Relaxed surfaces of MgTi3Ni4 (R-3m)

Miller indices refer to the conventional cell with roughly a = 4.3 Å, c = 21.1 Å. A slab's termination, or an adsorbate's site, needn't be the most stable one. Unless it was free, the lattice is the bulk crystal's, which may come from another functional.

A (0001) slab (2 Mg, 8 Ni and 6 Ti atoms), relaxed in RPBE with the first 11 atoms held:
16
Lattice="4.3058 0 0 -2.1529 3.7289 0 0 0 27.8112" pbc="T T F"
Mg 0 0 6.033
Ni 2.153 1.243 7.243
Ti 0 2.486 7.789
Ni 0 0 8.892
Ti 2.153 1.243 9.642
Ni 0 2.486 10.343
Ti 0 0 11.476
Ni 2.153 1.243 12.128
Mg 0 2.486 13.184
Ni 0 0 14.24
Ti 2.153 1.243 14.891
Ni 0 2.486 16.022
Ti 0 0 16.735
Ni 2.153 1.243 17.452
Ti 0 2.486 18.519
Ni 0 0 19.017

A (0001) slab with H added as an adsorbate (1 H, 6 Mg, 24 Ni and 18 Ti atoms), relaxed in RPBE with the first 33 atoms held:
49
Lattice="0 7.4579 0 -6.4587 3.7289 0 0 0 27.8112" pbc="T T F"
Mg 0 0 6.033
Mg -2.153 3.729 6.033
Mg -4.306 7.458 6.033
Ni -2.153 1.243 7.243
Ni -4.306 4.972 7.243
Ni 0 4.972 7.243
Ti -4.306 2.486 7.789
Ti 0 2.486 7.789
Ti -2.153 6.215 7.789
Ni 0 0 8.892
Ni -2.153 3.729 8.892
Ni -4.306 7.458 8.892
Ti -2.153 1.243 9.642
Ti -4.306 4.972 9.642
Ti 0 4.972 9.642
Ni -4.306 2.486 10.343
Ni 0 2.486 10.343
Ni -2.153 6.215 10.343
Ti 0 0 11.476
Ti -2.153 3.729 11.476
Ti -4.306 7.458 11.476
Ni -2.153 1.243 12.128
Ni -4.306 4.972 12.128
Ni 0 4.972 12.128
Mg -4.306 2.486 13.184
Mg 0 2.486 13.184
Mg -2.153 6.215 13.184
Ni 0 0 14.24
Ni -2.153 3.729 14.24
Ni -4.306 7.458 14.24
Ti -2.153 1.243 14.891
Ti -4.306 4.972 14.891
Ti 0 4.972 14.891
Ni -4.276 2.496 16.006
Ni 0 2.459 16.025
Ni -2.183 6.225 16.006
Ti -2.119 3.737 16.748
Ti 0 7.441 16.72
Ti -4.34 7.466 16.748
Ni -2.149 1.246 17.39
Ni -4.31 4.975 17.39
Ni 0 5.053 17.553
Ti -4.263 2.504 18.514
Ti -2.195 6.233 18.514
Ti 0 2.35 18.601
Ni -2.094 3.756 19.024
Ni -4.364 7.485 19.024
Ni 0 7.315 19.09
H 0 1.114 20.111

A (0001) slab with H added as an adsorbate (1 H, 6 Mg, 24 Ni and 18 Ti atoms), relaxed in RPBE with the first 33 atoms held:
49
Lattice="0 7.4579 0 -6.4587 3.7289 0 0 0 27.8112" pbc="T T F"
Mg 0 0 6.033
Mg -2.153 3.729 6.033
Mg -4.306 7.458 6.033
Ni -2.153 1.243 7.243
Ni -4.306 4.972 7.243
Ni 0 4.972 7.243
Ti -4.306 2.486 7.789
Ti 0 2.486 7.789
Ti -2.153 6.215 7.789
Ni 0 0 8.892
Ni -2.153 3.729 8.892
Ni -4.306 7.458 8.892
Ti -2.153 1.243 9.642
Ti -4.306 4.972 9.642
Ti 0 4.972 9.642
Ni -4.306 2.486 10.343
Ni 0 2.486 10.343
Ni -2.153 6.215 10.343
Ti 0 0 11.476
Ti -2.153 3.729 11.476
Ti -4.306 7.458 11.476
Ni -2.153 1.243 12.128
Ni -4.306 4.972 12.128
Ni 0 4.972 12.128
Mg -4.306 2.486 13.184
Mg 0 2.486 13.184
Mg -2.153 6.215 13.184
Ni 0 0 14.24
Ni -2.153 3.729 14.24
Ni -4.306 7.458 14.24
Ti -2.153 1.243 14.891
Ti -4.306 4.972 14.891
Ti 0 4.972 14.891
Ni -4.271 2.466 16.028
Ni -0.038 2.48 16.056
Ni -2.166 6.251 16.056
Ti -6.42 3.707 16.683
Ti -2.158 3.761 16.739
Ti -4.337 7.446 16.739
Ni -2.102 1.214 17.441
Ni -4.344 4.96 17.489
Ni -0.008 5.011 17.489
Ti -4.27 2.465 18.523
Ti -0.047 2.468 18.549
Ti -2.161 6.265 18.549
Ni -6.416 3.704 18.99
Ni -2.167 3.79 19.029
Ni -4.366 7.439 19.029
H -1.431 0.826 19.115

A (0001) slab with H added as an adsorbate (1 H, 6 Mg, 24 Ni and 18 Ti atoms), relaxed in RPBE with the first 36 atoms held:
49
Lattice="0 7.4579 0 -6.4587 3.7289 0 0 0 27.8112" pbc="T T F"
Ni 0 0 6.294
Ni -2.153 3.729 6.294
Ni -4.306 7.458 6.294
Ti -4.306 2.486 6.79
Ti 0 2.486 6.79
Ti -2.153 6.215 6.79
Ni -2.153 1.243 7.858
Ni -4.306 4.972 7.858
Ni 0 4.972 7.858
Ti 0 0 8.575
Ti -2.153 3.729 8.575
Ti -4.306 7.458 8.575
Ni -4.306 2.486 9.287
Ni 0 2.486 9.287
Ni -2.153 6.215 9.287
Ti -2.153 1.243 10.42
Ti -4.306 4.972 10.42
Ti 0 4.972 10.42
Ni 0 0 11.071
Ni -2.153 3.729 11.071
Ni -4.306 7.458 11.071
Mg -4.306 2.486 12.128
Mg 0 2.486 12.128
Mg -2.153 6.215 12.128
Ni -2.153 1.243 13.184
Ni -4.306 4.972 13.184
Ni 0 4.972 13.184
Ti 0 0 13.835
Ti -2.153 3.729 13.835
Ti -4.306 7.458 13.835
Ni -4.306 2.486 14.968
Ni 0 2.486 14.968
Ni -2.153 6.215 14.968
Ti -2.153 1.243 15.669
Ti -4.306 4.972 15.669
Ti 0 4.972 15.669
Ni -2.158 3.734 16.426
Ni -4.28 7.473 16.41
Ni -6.457 11.18 16.426
Ti -4.296 2.488 17.501
Ti -2.146 6.222 17.501
Ti -6.439 6.226 17.562
Ni -2.091 1.278 18.142
Ni -4.274 4.977 18.06
Ni -6.438 8.726 18.06
H -0.997 1.91 19.238
Mg -6.388 3.692 19.255
Mg -2.15 3.808 19.255
Mg -4.278 7.474 19.259

A (0001) slab with H added as an adsorbate (1 H, 6 Mg, 24 Ni and 18 Ti atoms), relaxed in RPBE with the first 33 atoms held:
49
Lattice="0 7.4579 0 -6.4587 3.7289 0 0 0 27.8112" pbc="T T F"
Mg 0 0 6.033
Mg -2.153 3.729 6.033
Mg -4.306 7.458 6.033
Ni -2.153 1.243 7.243
Ni -4.306 4.972 7.243
Ni 0 4.972 7.243
Ti -4.306 2.486 7.789
Ti 0 2.486 7.789
Ti -2.153 6.215 7.789
Ni 0 0 8.892
Ni -2.153 3.729 8.892
Ni -4.306 7.458 8.892
Ti -2.153 1.243 9.642
Ti -4.306 4.972 9.642
Ti 0 4.972 9.642
Ni -4.306 2.486 10.343
Ni 0 2.486 10.343
Ni -2.153 6.215 10.343
Ti 0 0 11.476
Ti -2.153 3.729 11.476
Ti -4.306 7.458 11.476
Ni -2.153 1.243 12.128
Ni -4.306 4.972 12.128
Ni 0 4.972 12.128
Mg -4.306 2.486 13.184
Mg 0 2.486 13.184
Mg -2.153 6.215 13.184
Ni 0 0 14.24
Ni -2.153 3.729 14.24
Ni -4.306 7.458 14.24
Ti -2.153 1.243 14.891
Ti -4.306 4.972 14.891
Ti 0 4.972 14.891
Ni -0.02 2.497 15.957
Ni -2.117 6.267 16.025
Ni -4.333 9.886 16.025
Ti -2.185 3.747 16.722
Ti -6.432 3.751 16.767
Ti -4.312 7.423 16.767
Ni -4.272 4.953 17.415
Ni -0.011 4.987 17.385
Ni -2.171 8.703 17.385
Ti -0.12 2.555 18.518
Ti -2.068 6.302 18.531
Ti -4.339 9.827 18.531
Ni -2.263 3.793 19.002
Ni -6.332 3.924 19.112
Ni -4.411 7.251 19.112
H -5.512 5.668 19.92

A (0001) slab with N added as an adsorbate (6 Mg, 1 N, 24 Ni and 18 Ti atoms), relaxed in RPBE with the first 33 atoms held:
49
Lattice="0 7.4579 0 -6.4587 3.7289 0 0 0 27.8112" pbc="T T F"
Mg 0 0 6.033
Mg -2.153 3.729 6.033
Mg -4.306 7.458 6.033
Ni -2.153 1.243 7.243
Ni -4.306 4.972 7.243
Ni 0 4.972 7.243
Ti -4.306 2.486 7.789
Ti 0 2.486 7.789
Ti -2.153 6.215 7.789
Ni 0 0 8.892
Ni -2.153 3.729 8.892
Ni -4.306 7.458 8.892
Ti -2.153 1.243 9.642
Ti -4.306 4.972 9.642
Ti 0 4.972 9.642
Ni -4.306 2.486 10.343
Ni 0 2.486 10.343
Ni -2.153 6.215 10.343
Ti 0 0 11.476
Ti -2.153 3.729 11.476
Ti -4.306 7.458 11.476
Ni -2.153 1.243 12.128
Ni -4.306 4.972 12.128
Ni 0 4.972 12.128
Mg -4.306 2.486 13.184
Mg 0 2.486 13.184
Mg -2.153 6.215 13.184
Ni 0 0 14.24
Ni -2.153 3.729 14.24
Ni -4.306 7.458 14.24
Ti -2.153 1.243 14.891
Ti -4.306 4.972 14.891
Ti 0 4.972 14.891
Ni -0.052 2.541 15.996
Ni -2.052 6.251 16.044
Ni -4.336 9.839 15.992
Ti -2.242 3.721 16.728
Ti -4.279 7.391 16.745
Ti -6.383 3.793 16.884
Ni -0.045 4.893 17.338
Ni -4.175 5.058 17.391
Ni -2.188 8.709 17.375
Ti -0.192 2.623 18.503
Ti -1.874 6.259 18.591
Ti -4.435 9.655 18.57
N -6.351 10.256 18.687
Ni -2.468 3.772 19.042
Ni -4.286 7.065 19.089
Ni -5.478 4.489 19.339

A (0001) slab with N added as an adsorbate (6 Mg, 1 N, 24 Ni and 18 Ti atoms), relaxed in RPBE with the first 33 atoms held:
49
Lattice="0 7.4579 0 -6.4587 3.7289 0 0 0 27.8112" pbc="T T F"
Mg 0 0 6.033
Mg -2.153 3.729 6.033
Mg -4.306 7.458 6.033
Ni -2.153 1.243 7.243
Ni -4.306 4.972 7.243
Ni 0 4.972 7.243
Ti -4.306 2.486 7.789
Ti 0 2.486 7.789
Ti -2.153 6.215 7.789
Ni 0 0 8.892
Ni -2.153 3.729 8.892
Ni -4.306 7.458 8.892
Ti -2.153 1.243 9.642
Ti -4.306 4.972 9.642
Ti 0 4.972 9.642
Ni -4.306 2.486 10.343
Ni 0 2.486 10.343
Ni -2.153 6.215 10.343
Ti 0 0 11.476
Ti -2.153 3.729 11.476
Ti -4.306 7.458 11.476
Ni -2.153 1.243 12.128
Ni -4.306 4.972 12.128
Ni 0 4.972 12.128
Mg -4.306 2.486 13.184
Mg 0 2.486 13.184
Mg -2.153 6.215 13.184
Ni 0 0 14.24
Ni -2.153 3.729 14.24
Ni -4.306 7.458 14.24
Ti -2.153 1.243 14.891
Ti -4.306 4.972 14.891
Ti 0 4.972 14.891
Ni -4.108 2.633 15.992
Ni -6.43 5.97 15.992
Ni -2.379 6.312 15.992
Ti -1.831 3.737 16.817
Ti -0.153 7.175 16.817
Ti -4.474 7.732 16.817
Ni -4.306 4.972 17.121
Ni -2.153 1.243 17.55
Ni 0 4.972 18.404
Ti -4.286 3.052 18.634
Ti -5.978 5.915 18.634
Ti -2.653 5.949 18.634
Ni -1.76 3.323 19.145
Ni -0.548 7.321 19.145
Ni -4.151 8.001 19.145
N -4.306 4.972 19.19

A (0001) slab (6 Mg, 24 Ni and 18 Ti atoms), relaxed in RPBE with the first 33 atoms held:
48
Lattice="0 7.4579 0 -6.4587 3.7289 0 0 0 27.8112" pbc="T T F"
Mg 0 0 6.033
Mg -2.153 3.729 6.033
Mg -4.306 7.458 6.033
Ni -2.153 1.243 7.243
Ni -4.306 4.972 7.243
Ni 0 4.972 7.243
Ti -4.306 2.486 7.789
Ti 0 2.486 7.789
Ti -2.153 6.215 7.789
Ni 0 0 8.892
Ni -2.153 3.729 8.892
Ni -4.306 7.458 8.892
Ti -2.153 1.243 9.642
Ti -4.306 4.972 9.642
Ti 0 4.972 9.642
Ni -4.306 2.486 10.343
Ni 0 2.486 10.343
Ni -2.153 6.215 10.343
Ti 0 0 11.476
Ti -2.153 3.729 11.476
Ti -4.306 7.458 11.476
Ni -2.153 1.243 12.128
Ni -4.306 4.972 12.128
Ni 0 4.972 12.128
Mg -4.306 2.486 13.184
Mg 0 2.486 13.184
Mg -2.153 6.215 13.184
Ni 0 0 14.24
Ni -2.153 3.729 14.24
Ni -4.306 7.458 14.24
Ti -2.153 1.243 14.891
Ti -4.306 4.972 14.891
Ti 0 4.972 14.891
Ni 0.001 2.49 16.016
Ni -2.142 6.22 16.022
Ni -4.305 9.942 16.016
Ti -6.454 3.733 16.739
Ti -2.152 3.73 16.736
Ti -4.303 7.459 16.735
Ni -2.149 1.245 17.448
Ni -6.455 8.704 17.447
Ni -4.302 4.974 17.46
Ti -0.004 2.491 18.519
Ti -2.144 6.22 18.523
Ti -4.303 9.939 18.519
Ni -6.443 3.739 19.021
Ni -2.156 3.736 19.017
Ni -4.303 7.452 19.016
